Relaxed crystal structures

Ru5ZnSn4 (P4/mmm), relaxed in r2SCAN:
{"group": "P4/mmm", "cell": {"a": 3.181, "c": 15.65}, "sites": [["Ru", "1a", 0, 0, 0], ["Ru", "2g", 0, 0, 0.2041], ["Ru", "2g", 0, 0, 0.4066], ["Zn", "1d", 0.5, 0.5, 0.5], ["Sn", "2h", 0.5, 0.5, 0.1036], ["Sn", "2h", 0.5, 0.5, 0.3118]]}

Os5ZnGe4 (P4/mmm), relaxed in r2SCAN:
{"group": "P4/mmm", "cell": {"a": 3.023, "c": 15.136}, "sites": [["Os", "1a", 0, 0, 0], ["Os", "2g", 0, 0, 0.1982], ["Os", "2g", 0, 0, 0.3947], ["Zn", "1d", 0.5, 0.5, 0.5], ["Ge", "2h", 0.5, 0.5, 0.1009], ["Ge", "2h", 0.5, 0.5, 0.3046]]}

Ru5ZnGe4 (P4/mmm), relaxed in r2SCAN:
{"group": "P4/mmm", "cell": {"a": 3.003, "c": 15.039}, "sites": [["Ru", "1a", 0, 0, 0], ["Ru", "2g", 0, 0, 0.198], ["Ru", "2g", 0, 0, 0.3941], ["Zn", "1d", 0.5, 0.5, 0.5], ["Ge", "2h", 0.5, 0.5, 0.1013], ["Ge", "2h", 0.5, 0.5, 0.3055]]}

Os5ZnSi4 (P4/mmm), relaxed in r2SCAN:
{"group": "P4/mmm", "cell": {"a": 2.936, "c": 14.912}, "sites": [["Os", "1a", 0, 0, 0], ["Os", "2g", 0, 0, 0.1946], ["Os", "2g", 0, 0, 0.3878], ["Zn", "1d", 0.5, 0.5, 0.5], ["Si", "2h", 0.5, 0.5, 0.0996], ["Si", "2h", 0.5, 0.5, 0.3005]]}

Ru3Os2ZnSi4 (P4/mmm), relaxed in r2SCAN:
{"group": "P4/mmm", "cell": {"a": 2.922, "c": 14.865}, "sites": [["Ru", "1a", 0, 0, 0], ["Ru", "2g", 0, 0, 0.1932], ["Os", "2g", 0, 0, 0.3869], ["Zn", "1d", 0.5, 0.5, 0.5], ["Si", "2h", 0.5, 0.5, 0.0991], ["Si", "2h", 0.5, 0.5, 0.2989]]}
